Relaxed structures from a DFT study of Hf(MeCp)2Me(OMe) adsorbed on Si(100)-(2×1), with one OH and one H on each dimer, and every OH on the same side of the row

They can include metastable forms and reference structures, such as a clean host or a free molecule. Learned potentials proposed many of the starting structures, and made any amorphous part.

A slab (C14H68HfO9Si112), relaxed in r2SCAN+rVV10 with the first 64 atoms held:
204
Lattice="15.3747 0 0 0 15.3747 0 0 0 35" pbc="T T F"
H 1.139 0 5.006
H 2.704 0 5.006
H 4.983 0 5.006
H 6.548 0 5.006
H 8.827 0 5.006
H 10.392 0 5.006
H 12.671 0 5.006
H 14.235 0 5.006
H 1.137 3.844 5
H 2.707 3.844 5
H 4.98 3.844 5
H 6.551 3.844 5
H 8.824 3.844 5
H 10.395 3.844 5
H 12.668 3.844 5
H 14.238 3.844 5
H 1.139 7.687 5.006
H 2.704 7.687 5.006
H 4.983 7.687 5.006
H 6.548 7.687 5.006
H 8.827 7.687 5.006
H 10.392 7.687 5.006
H 12.671 7.687 5.006
H 14.235 7.687 5.006
H 1.137 11.531 5
H 2.707 11.531 5
H 4.98 11.531 5
H 6.551 11.531 5
H 8.824 11.531 5
H 10.395 11.531 5
H 12.668 11.531 5
H 14.238 11.531 5
Si 0 0 5.928
Si 3.844 0 5.928
Si 7.687 0 5.928
Si 11.531 0 5.928
Si 0 3.844 5.928
Si 3.844 3.844 5.928
Si 7.687 3.844 5.928
Si 11.531 3.844 5.928
Si 0 7.687 5.928
Si 3.844 7.687 5.928
Si 7.687 7.687 5.928
Si 11.531 7.687 5.928
Si 0 11.531 5.928
Si 3.844 11.531 5.928
Si 7.687 11.531 5.928
Si 11.531 11.531 5.928
Si 0 1.922 7.287
Si 3.844 1.922 7.287
Si 7.687 1.922 7.287
Si 11.531 1.922 7.287
Si 0 5.766 7.287
Si 3.844 5.766 7.287
Si 7.687 5.766 7.287
Si 11.531 5.766 7.287
Si 0 9.609 7.287
Si 3.844 9.609 7.287
Si 7.687 9.609 7.287
Si 11.531 9.609 7.287
Si 0 13.453 7.287
Si 3.844 13.453 7.287
Si 7.687 13.453 7.287
Si 11.531 13.453 7.287
Si 1.921 1.954 8.642
Si 5.768 1.955 8.647
Si 9.607 1.955 8.65
Si 13.453 1.956 8.644
Si 1.921 5.735 8.642
Si 5.768 5.732 8.646
Si 9.608 5.73 8.65
Si 13.452 5.733 8.645
Si 1.921 9.64 8.642
Si 5.766 9.639 8.644
Si 9.608 9.641 8.644
Si 13.454 9.641 8.642
Si 1.92 13.418 8.637
Si 5.768 13.424 8.643
Si 9.608 13.433 8.649
Si 13.454 13.425 8.642
Si 5.774 0.001 9.925
Si 9.604 0.01 9.941
Si 13.454 0.004 9.921
Si 1.917 7.688 9.92
Si 5.765 7.686 9.924
Si 9.606 7.687 9.924
Si 13.452 7.688 9.921
Si 1.917 15.37 9.909
Si 1.921 3.845 10.078
Si 5.774 3.843 10.088
Si 9.604 3.84 10.097
Si 13.45 3.843 10.086
Si 1.918 11.53 10.074
Si 5.765 11.531 10.074
Si 9.611 11.535 10.075
Si 13.458 11.532 10.073
Si 11.539 0 11.247
Si 3.839 7.674 11.239
Si 7.686 7.671 11.248
Si 11.53 7.675 11.24
Si 15.372 7.672 11.244
Si 3.839 15.35 11.218
Si 0.003 15.357 11.237
Si 7.68 -0.001 11.272
Si 0.001 3.837 11.478
Si 3.846 3.838 11.471
Si 7.686 3.825 11.511
Si 11.53 3.83 11.493
Si 0.001 11.528 11.477
Si 3.839 11.525 11.465
Si 7.687 11.532 11.467
Si 11.539 11.531 11.466
Si 0.001 1.81 12.714
Si 3.837 1.801 12.686
Si -0.001 5.854 12.734
Si 3.838 5.856 12.726
Si 11.535 5.859 12.73
Si 3.83 9.508 12.713
Si 7.68 9.514 12.712
Si 11.53 9.512 12.711
Si 15.367 9.504 12.72
Si 0 13.544 12.733
Si 3.836 13.539 12.713
Si 7.686 13.535 12.736
Si 11.543 13.545 12.717
Si 7.675 1.808 12.792
Si 11.536 1.811 12.752
Si 7.687 5.858 12.751
Si 1.927 1.211 13.931
Si 1.922 6.475 13.943
Si 5.752 6.501 13.934
Si 9.62 6.506 13.935
Si 13.453 6.477 13.945
Si 1.91 8.898 13.945
Si 5.751 8.918 13.934
Si 9.602 8.923 13.933
Si 13.441 8.9 13.945
Si 5.751 14.138 13.934
Si 9.622 14.134 13.93
Si 1.925 14.163 13.936
Si 13.455 14.163 13.947
Si 5.706 1.186 13.976
Si 9.628 1.186 13.992
Si 13.468 1.214 13.968
H 7.351 3.657 15.118
H 1.927 5.959 15.346
H 5.712 6.024 15.349
H 13.448 5.963 15.349
H 1.935 13.645 15.339
H 5.717 13.601 15.329
H 9.657 13.56 15.308
H 13.453 13.629 15.343
H 9.653 6.039 15.356
O 5.454 1.765 15.507
O 9.758 1.779 15.522
O 1.885 1.866 15.463
O 13.481 1.86 15.498
O 1.814 9.546 15.477
O 13.336 9.549 15.477
O 5.659 9.56 15.47
O 9.51 9.563 15.471
H 2.749 1.99 15.872
H 14.355 1.968 15.887
H 6.497 9.649 15.934
H 10.35 9.652 15.933
H 2.646 9.616 15.955
H 14.166 9.622 15.958
H 8.948 1.919 16.052
H 6.225 1.985 16.077
C 7.65 3.876 16.15
H 8.669 4.264 16.129
H 7.524 15.317 16.31
H 6.975 4.642 16.537
O 7.579 2.682 16.926
H 10.55 3.827 17.067
H 7.835 13.835 17.195
C 7.98 14.919 17.219
H 9.053 15.109 17.173
H 5.281 0.566 17.816
H 11.029 2.42 17.998
C 10.795 3.482 18.071
H 8.617 5.493 18.183
H 4.743 3.186 18.331
C 7.364 0.125 18.443
H 11.708 3.999 18.38
H 5.611 4.72 18.471
C 6.023 0.545 18.601
C 5.474 3.736 18.934
Hf 7.423 2.619 18.952
C 8.73 4.786 18.991
C 9.702 3.755 19.052
C 8.014 0.314 19.688
H 9.046 0.074 19.892
C 5.835 0.954 19.945
H 5.017 3.912 19.913
C 7.951 4.749 20.171
C 9.494 3.066 20.272
H 4.916 1.329 20.367
H 7.133 5.409 20.412
C 7.063 0.804 20.621
H 10.081 2.23 20.621
C 8.42 3.683 20.966
H 7.25 1.026 21.66
H 8.036 3.394 21.933

A slab (C14H68HfO9Si112), relaxed in r2SCAN+rVV10 with the first 64 atoms held:
204
Lattice="15.3747 0 0 0 15.3747 0 0 0 35" pbc="T T F"
H 1.139 0 5.006
H 2.704 0 5.006
H 4.983 0 5.006
H 6.548 0 5.006
H 8.827 0 5.006
H 10.392 0 5.006
H 12.671 0 5.006
H 14.235 0 5.006
H 1.137 3.844 5
H 2.707 3.844 5
H 4.98 3.844 5
H 6.551 3.844 5
H 8.824 3.844 5
H 10.395 3.844 5
H 12.668 3.844 5
H 14.238 3.844 5
H 1.139 7.687 5.006
H 2.704 7.687 5.006
H 4.983 7.687 5.006
H 6.548 7.687 5.006
H 8.827 7.687 5.006
H 10.392 7.687 5.006
H 12.671 7.687 5.006
H 14.235 7.687 5.006
H 1.137 11.531 5
H 2.707 11.531 5
H 4.98 11.531 5
H 6.551 11.531 5
H 8.824 11.531 5
H 10.395 11.531 5
H 12.668 11.531 5
H 14.238 11.531 5
Si 0 0 5.928
Si 3.844 0 5.928
Si 7.687 0 5.928
Si 11.531 0 5.928
Si 0 3.844 5.928
Si 3.844 3.844 5.928
Si 7.687 3.844 5.928
Si 11.531 3.844 5.928
Si 0 7.687 5.928
Si 3.844 7.687 5.928
Si 7.687 7.687 5.928
Si 11.531 7.687 5.928
Si 0 11.531 5.928
Si 3.844 11.531 5.928
Si 7.687 11.531 5.928
Si 11.531 11.531 5.928
Si 0 1.922 7.287
Si 3.844 1.922 7.287
Si 7.687 1.922 7.287
Si 11.531 1.922 7.287
Si 0 5.766 7.287
Si 3.844 5.766 7.287
Si 7.687 5.766 7.287
Si 11.531 5.766 7.287
Si 0 9.609 7.287
Si 3.844 9.609 7.287
Si 7.687 9.609 7.287
Si 11.531 9.609 7.287
Si 0 13.453 7.287
Si 3.844 13.453 7.287
Si 7.687 13.453 7.287
Si 11.531 13.453 7.287
Si 1.924 1.955 8.646
Si 5.765 1.955 8.649
Si 9.609 1.955 8.645
Si 13.452 1.954 8.643
Si 1.924 5.734 8.645
Si 5.765 5.731 8.649
Si 9.608 5.733 8.645
Si 13.452 5.735 8.642
Si 1.922 9.64 8.643
Si 5.765 9.642 8.645
Si 9.61 9.641 8.643
Si 13.452 9.64 8.642
Si 1.924 13.425 8.642
Si 5.765 13.432 8.649
Si 9.61 13.424 8.643
Si 13.451 13.419 8.637
Si 1.93 0.002 9.924
Si 5.763 0.009 9.939
Si 9.609 0.002 9.923
Si 1.921 7.687 9.924
Si 5.763 7.687 9.924
Si 9.608 7.688 9.922
Si 13.449 7.688 9.921
Si 13.448 15.37 9.911
Si 1.93 3.845 10.086
Si 5.762 3.842 10.094
Si 9.606 3.843 10.085
Si 13.452 3.846 10.078
Si 1.921 11.532 10.074
Si 5.769 11.535 10.076
Si 9.613 11.532 10.076
Si 13.449 11.531 10.074
Si 3.841 7.672 11.248
Si 7.686 7.674 11.241
Si 11.528 7.673 11.245
Si 15.37 7.674 11.239
Si 15.37 15.349 11.221
Si 11.533 15.357 11.238
Si 3.84 0 11.266
Si 7.694 15.368 11.251
Si 0.002 3.84 11.471
Si 3.842 3.831 11.505
Si 7.687 3.831 11.492
Si 11.532 3.838 11.479
Si 3.845 11.533 11.466
Si 7.694 11.533 11.472
Si 11.532 11.528 11.478
Si 15.371 11.528 11.466
Si 7.692 1.81 12.747
Si 11.53 1.81 12.715
Si 15.367 1.803 12.686
Si 7.69 5.858 12.732
Si 11.53 5.855 12.735
Si 15.371 5.857 12.73
Si 3.839 9.515 12.71
Si 7.686 9.51 12.712
Si 11.524 9.505 12.722
Si 15.362 9.509 12.711
Si 3.846 13.538 12.732
Si 7.694 13.544 12.731
Si 11.53 13.544 12.733
Si 15.371 13.539 12.72
Si 3.837 1.815 12.778
Si 3.843 5.86 12.75
Si 13.455 1.21 13.93
Si 1.911 6.509 13.936
Si 5.775 6.503 13.938
Si 9.609 6.477 13.947
Si 13.453 6.477 13.944
Si 1.909 8.925 13.932
Si 5.758 8.92 13.936
Si 9.597 8.9 13.946
Si 13.443 8.9 13.945
Si 1.918 14.142 13.935
Si 5.768 14.138 13.945
Si 9.612 14.163 13.95
Si 13.457 14.163 13.937
Si 1.874 1.185 13.951
Si 5.781 1.184 13.981
Si 9.621 1.214 13.967
H 13.459 5.962 15.348
H 1.9 13.623 15.337
H 5.776 13.595 15.336
H 9.616 13.633 15.348
H 13.464 13.649 15.341
H 1.877 6.044 15.357
H 5.796 6.024 15.353
H 9.605 5.962 15.351
O 1.641 1.78 15.481
O 5.908 1.78 15.511
O 9.619 1.863 15.496
O 13.399 1.866 15.463
O 9.491 9.549 15.478
O 13.353 9.547 15.478
O 1.818 9.567 15.468
O 5.663 9.561 15.472
H 4.599 4.024 15.623
H 2.824 4.002 15.663
H 14.253 1.936 15.904
H 10.486 1.952 15.905
H 14.191 9.637 15.943
H 2.659 9.693 15.917
H 6.503 9.672 15.93
H 2.427 1.937 16.048
H 5.093 1.927 16.032
H 10.321 9.627 15.958
C 3.726 3.932 16.275
H 6.702 3.642 16.78
O 3.75 2.69 16.958
H 3.729 4.772 16.974
H 0.95 3.623 17.163
H 3.372 14.874 17.277
H 5.121 15.155 17.278
H 1.037 0.948 17.679
H 5.968 4.977 17.694
C 6.616 4.103 17.763
C 4.225 15.156 17.907
H 7.611 4.46 18.044
H 6.966 1.211 18.066
C 0.989 3.838 18.231
H 1.601 4.73 18.381
C 1.418 1.31 18.623
H 15.349 4.085 18.556
H 4.354 14.354 18.64
Hf 3.901 1.829 18.765
C 6.441 1.755 18.837
C 6.137 3.131 18.789
C 1.504 2.668 19.003
C 1.945 0.512 19.666
H 2.017 14.81 19.662
C 5.396 3.439 19.96
C 5.953 1.225 20.06
H 5.023 4.418 20.227
C 2.129 2.707 20.275
H 6.039 0.199 20.383
C 2.377 1.37 20.694
C 5.324 2.27 20.763
H 2.336 3.601 20.846
H 2.816 1.066 21.63
H 4.86 2.201 21.734

A slab (C14H68HfO9Si112), relaxed in r2SCAN+rVV10 with the first 64 atoms held:
204
Lattice="15.3747 0 0 0 15.3747 0 0 0 35" pbc="T T F"
H 1.139 0 5.006
H 2.704 0 5.006
H 4.983 0 5.006
H 6.548 0 5.006
H 8.827 0 5.006
H 10.392 0 5.006
H 12.671 0 5.006
H 14.235 0 5.006
H 1.137 3.844 5
H 2.707 3.844 5
H 4.98 3.844 5
H 6.551 3.844 5
H 8.824 3.844 5
H 10.395 3.844 5
H 12.668 3.844 5
H 14.238 3.844 5
H 1.139 7.687 5.006
H 2.704 7.687 5.006
H 4.983 7.687 5.006
H 6.548 7.687 5.006
H 8.827 7.687 5.006
H 10.392 7.687 5.006
H 12.671 7.687 5.006
H 14.235 7.687 5.006
H 1.137 11.531 5
H 2.707 11.531 5
H 4.98 11.531 5
H 6.551 11.531 5
H 8.824 11.531 5
H 10.395 11.531 5
H 12.668 11.531 5
H 14.238 11.531 5
Si 0 0 5.928
Si 3.844 0 5.928
Si 7.687 0 5.928
Si 11.531 0 5.928
Si 0 3.844 5.928
Si 3.844 3.844 5.928
Si 7.687 3.844 5.928
Si 11.531 3.844 5.928
Si 0 7.687 5.928
Si 3.844 7.687 5.928
Si 7.687 7.687 5.928
Si 11.531 7.687 5.928
Si 0 11.531 5.928
Si 3.844 11.531 5.928
Si 7.687 11.531 5.928
Si 11.531 11.531 5.928
Si 0 1.922 7.287
Si 3.844 1.922 7.287
Si 7.687 1.922 7.287
Si 11.531 1.922 7.287
Si 0 5.766 7.287
Si 3.844 5.766 7.287
Si 7.687 5.766 7.287
Si 11.531 5.766 7.287
Si 0 9.609 7.287
Si 3.844 9.609 7.287
Si 7.687 9.609 7.287
Si 11.531 9.609 7.287
Si 0 13.453 7.287
Si 3.844 13.453 7.287
Si 7.687 13.453 7.287
Si 11.531 13.453 7.287
Si 1.92 1.954 8.645
Si 5.768 1.955 8.646
Si 9.607 1.956 8.646
Si 13.455 1.956 8.644
Si 1.919 5.734 8.644
Si 5.769 5.734 8.646
Si 9.605 5.734 8.647
Si 13.456 5.735 8.644
Si 1.921 9.639 8.644
Si 5.766 9.64 8.645
Si 9.609 9.642 8.643
Si 13.454 9.641 8.644
Si 1.915 13.42 8.64
Si 5.772 13.424 8.644
Si 9.603 13.428 8.646
Si 13.459 13.423 8.643
Si 5.781 0.002 9.924
Si 9.587 0.007 9.93
Si 13.469 0.002 9.921
Si 1.921 7.686 9.923
Si 5.766 7.687 9.925
Si 9.607 7.689 9.922
Si 13.454 7.689 9.923
Si 1.905 15.372 9.918
Si 1.917 3.844 10.082
Si 5.777 3.844 10.085
Si 9.597 3.843 10.088
Si 13.461 3.845 10.082
Si 1.919 11.53 10.076
Si 5.768 11.532 10.077
Si 9.61 11.533 10.075
Si 13.458 11.532 10.078
Si 0 7.677 11.246
Si 3.842 7.665 11.242
Si 7.688 7.679 11.246
Si 11.531 7.671 11.239
Si 3.84 15.33 11.2
Si 11.532 15.34 11.205
Si 0 0.008 11.275
Si 7.68 0.022 11.29
Si 0.002 3.834 11.496
Si 3.848 3.843 11.463
Si 7.685 3.827 11.514
Si 11.531 3.846 11.463
Si 0.002 11.53 11.482
Si 3.841 11.522 11.468
Si 7.69 11.533 11.474
Si 11.534 11.524 11.469
Si 3.839 1.789 12.635
Si 11.522 1.799 12.651
Si 0.003 5.86 12.735
Si 3.848 5.85 12.739
Si 7.691 5.863 12.739
Si 11.532 5.856 12.733
Si 3.834 9.502 12.71
Si 7.683 9.514 12.722
Si 11.527 9.503 12.713
Si 15.37 9.506 12.728
Si 0.005 13.547 12.742
Si 3.841 13.535 12.718
Si 7.689 13.546 12.735
Si 11.532 13.541 12.714
Si 0.002 1.831 12.791
Si 7.662 1.83 12.834
Si 1.973 1.215 13.95
Si 13.397 1.204 13.934
Si 1.926 6.474 13.948
Si 5.77 6.495 13.94
Si 9.614 6.487 13.943
Si 13.454 6.476 13.943
Si 1.917 8.897 13.948
Si 5.75 8.911 13.936
Si 9.603 8.907 13.943
Si 13.439 8.899 13.945
Si 5.76 14.138 13.94
Si 1.933 14.166 13.944
Si 9.618 14.155 13.937
Si 13.447 14.158 13.938
Si 5.666 1.181 13.982
Si 9.652 1.21 13.955
H 13.451 5.962 15.347
H 1.946 13.642 15.344
H 5.747 13.596 15.334
H 9.64 13.591 15.319
H 13.427 13.651 15.345
H 1.923 5.96 15.352
H 5.781 6.023 15.354
H 9.622 5.992 15.351
O 5.269 1.777 15.464
O 13.126 1.839 15.463
O 2.104 1.857 15.476
O 9.815 1.863 15.484
O 1.836 9.545 15.481
O 13.327 9.546 15.478
O 5.632 9.555 15.47
O 9.521 9.556 15.476
H 10.743 1.94 15.746
H 3.027 1.951 15.758
H 7.145 3.422 15.817
H 2.676 9.621 15.945
H 10.358 9.614 15.947
H 6.447 9.569 15.98
H 14.153 9.61 15.967
H 13.866 1.817 16.076
H 5.79 1.599 16.302
H 4.5 4.236 16.279
C 7.252 3.942 16.758
H 9.456 4.087 16.962
H 8.542 15.241 17.015
C 4.721 4.213 17.346
C 8.479 4.283 17.372
H 10.212 14.923 17.443
H 5.018 15.162 17.369
C 6.188 4.37 17.591
H 4.34 3.264 17.734
O 6.369 1.29 17.752
H 4.164 5.017 17.831
C 9.202 14.991 17.85
C 5.772 0.059 18.114
H 10.549 2.2 18.216
H 8.921 14.005 18.222
H 6.514 14.629 18.155
C 8.184 4.941 18.591
C 6.777 4.983 18.727
Hf 7.473 2.564 18.846
C 9.144 0.638 18.939
C 9.86 1.859 18.974
H 5.28 0.134 19.089
H 8.901 5.345 19.287
H 6.231 5.411 19.553
H 4.964 3.098 20.037
C 8.373 0.576 20.123
C 9.568 2.52 20.197
H 7.695 15.153 20.391
C 5.91 2.739 20.456
H 9.987 3.458 20.526
C 8.643 1.728 20.903
H 5.724 1.755 20.901
H 6.168 3.411 21.28
H 8.209 1.957 21.863

A slab (C14H68HfO9Si112), relaxed in r2SCAN+rVV10 with the first 64 atoms held:
204
Lattice="15.3747 0 0 0 15.3747 0 0 0 35" pbc="T T F"
H 1.139 0 5.006
H 2.704 0 5.006
H 4.983 0 5.006
H 6.548 0 5.006
H 8.827 0 5.006
H 10.392 0 5.006
H 12.671 0 5.006
H 14.235 0 5.006
H 1.137 3.844 5
H 2.707 3.844 5
H 4.98 3.844 5
H 6.551 3.844 5
H 8.824 3.844 5
H 10.395 3.844 5
H 12.668 3.844 5
H 14.238 3.844 5
H 1.139 7.687 5.006
H 2.704 7.687 5.006
H 4.983 7.687 5.006
H 6.548 7.687 5.006
H 8.827 7.687 5.006
H 10.392 7.687 5.006
H 12.671 7.687 5.006
H 14.235 7.687 5.006
H 1.137 11.531 5
H 2.707 11.531 5
H 4.98 11.531 5
H 6.551 11.531 5
H 8.824 11.531 5
H 10.395 11.531 5
H 12.668 11.531 5
H 14.238 11.531 5
Si 0 0 5.928
Si 3.844 0 5.928
Si 7.687 0 5.928
Si 11.531 0 5.928
Si 0 3.844 5.928
Si 3.844 3.844 5.928
Si 7.687 3.844 5.928
Si 11.531 3.844 5.928
Si 0 7.687 5.928
Si 3.844 7.687 5.928
Si 7.687 7.687 5.928
Si 11.531 7.687 5.928
Si 0 11.531 5.928
Si 3.844 11.531 5.928
Si 7.687 11.531 5.928
Si 11.531 11.531 5.928
Si 0 1.922 7.287
Si 3.844 1.922 7.287
Si 7.687 1.922 7.287
Si 11.531 1.922 7.287
Si 0 5.766 7.287
Si 3.844 5.766 7.287
Si 7.687 5.766 7.287
Si 11.531 5.766 7.287
Si 0 9.609 7.287
Si 3.844 9.609 7.287
Si 7.687 9.609 7.287
Si 11.531 9.609 7.287
Si 0 13.453 7.287
Si 3.844 13.453 7.287
Si 7.687 13.453 7.287
Si 11.531 13.453 7.287
Si 1.923 1.954 8.644
Si 5.764 1.952 8.643
Si 9.611 1.954 8.645
Si 13.451 1.953 8.645
Si 1.926 5.734 8.643
Si 5.762 5.735 8.644
Si 9.613 5.735 8.645
Si 13.448 5.736 8.646
Si 1.923 9.639 8.644
Si 5.764 9.643 8.644
Si 9.609 9.644 8.643
Si 13.452 9.643 8.644
Si 1.928 13.42 8.641
Si 5.76 13.421 8.643
Si 9.615 13.425 8.646
Si 13.446 13.425 8.647
Si 9.622 0.003 9.928
Si 13.436 0.004 9.93
Si 1.926 7.686 9.923
Si 5.757 7.69 9.921
Si 9.611 7.691 9.921
Si 13.446 7.691 9.925
Si 1.933 15.372 9.918
Si 5.753 15.373 9.92
Si 1.928 3.845 10.08
Si 5.76 3.842 10.077
Si 9.618 3.843 10.082
Si 13.447 3.842 10.082
Si 1.929 11.53 10.078
Si 5.763 11.531 10.082
Si 9.613 11.533 10.08
Si 13.448 11.532 10.082
Si 0 7.659 11.233
Si 7.683 7.669 11.229
Si 0.002 15.337 11.213
Si 7.684 15.339 11.215
Si 3.842 0 11.264
Si 11.527 0.014 11.284
Si 3.842 7.682 11.254
Si 11.525 7.697 11.253
Si 0.001 3.842 11.465
Si 3.845 3.835 11.49
Si 7.687 3.835 11.46
Si 11.534 3.829 11.498
Si 0.004 11.523 11.466
Si 3.845 11.526 11.487
Si 7.689 11.527 11.472
Si 11.529 11.53 11.489
Si -0.001 1.799 12.659
Si 7.681 1.796 12.664
Si -0.001 5.85 12.737
Si 7.678 5.849 12.714
Si 3.847 5.858 12.734
Si 11.539 5.864 12.719
Si -0.001 9.495 12.691
Si 3.84 9.508 12.747
Si 7.681 9.499 12.701
Si 0.003 13.535 12.723
Si 3.848 13.546 12.739
Si 7.689 13.54 12.729
Si 11.528 13.548 12.744
Si 3.843 1.825 12.768
Si 11.525 1.833 12.81
Si 11.516 9.517 12.758
Si 1.878 1.205 13.936
Si 5.794 1.213 13.95
Si 13.5 1.194 13.948
Si 1.924 6.471 13.944
Si 5.771 6.474 13.943
Si 9.606 6.476 13.902
Si 13.452 6.487 13.939
Si 1.896 8.894 13.946
Si 13.462 8.916 13.94
Si 1.919 14.158 13.94
Si 5.773 14.163 13.945
Si 13.461 14.15 13.942
Si 9.545 1.206 13.967
Si 5.774 8.898 13.952
Si 9.572 8.889 13.962
Si 9.604 14.158 13.954
H 1.93 5.957 15.348
H 5.781 5.952 15.344
H 9.597 5.973 15.306
H 13.421 5.969 15.339
H 1.908 13.649 15.346
H 5.778 13.643 15.346
H 13.476 13.639 15.346
H 9.59 13.634 15.352
O 1.64 1.85 15.461
O 9.216 1.831 15.47
O 13.622 1.813 15.49
O 5.83 1.86 15.48
O 1.731 9.536 15.476
O 5.74 9.537 15.487
O 9.36 9.468 15.507
O 13.44 9.584 15.461
H 14.528 1.849 15.825
H 6.715 1.94 15.856
H 6.601 9.633 15.91
H 14.294 9.643 15.903
H 2.528 9.569 16.014
H 2.394 1.837 16.058
H 9.926 2.045 16.092
H 10.004 9.203 16.177
H 11.986 3.246 16.399
H 11.698 7.422 16.443
H 14.557 4.096 16.579
H 9.626 4.518 16.668
H 15.339 5.624 17.008
C 11.388 3.311 17.298
C 14.778 4.774 17.413
C 10.164 4.012 17.453
H 9.298 6.785 17.497
C 11.43 7.446 17.491
H 14.193 7.809 17.544
O 13.614 5.199 18.039
C 10.17 7.101 18.049
H 0.052 4.249 18.125
H 13.781 9.342 18.328
H 13.852 2.355 18.378
C 13.725 8.254 18.422
H 12.839 0.922 18.473
C 12.305 7.809 18.549
C 11.75 2.762 18.554
C 12.961 1.941 18.85
C 9.763 3.895 18.804
Hf 11.837 5.316 18.759
H 8.87 4.316 19.241
H 14.307 7.962 19.297
C 10.272 7.214 19.448
C 10.744 3.133 19.478
C 11.587 7.646 19.753
H 13.141 1.883 19.924
H 9.493 7 20.165
H 10.74 2.88 20.527
H 11.98 7.82 20.743
C 12.497 5.058 20.898
H 12.948 4.073 21.052
H 13.264 5.802 21.138
H 11.698 5.169 21.638
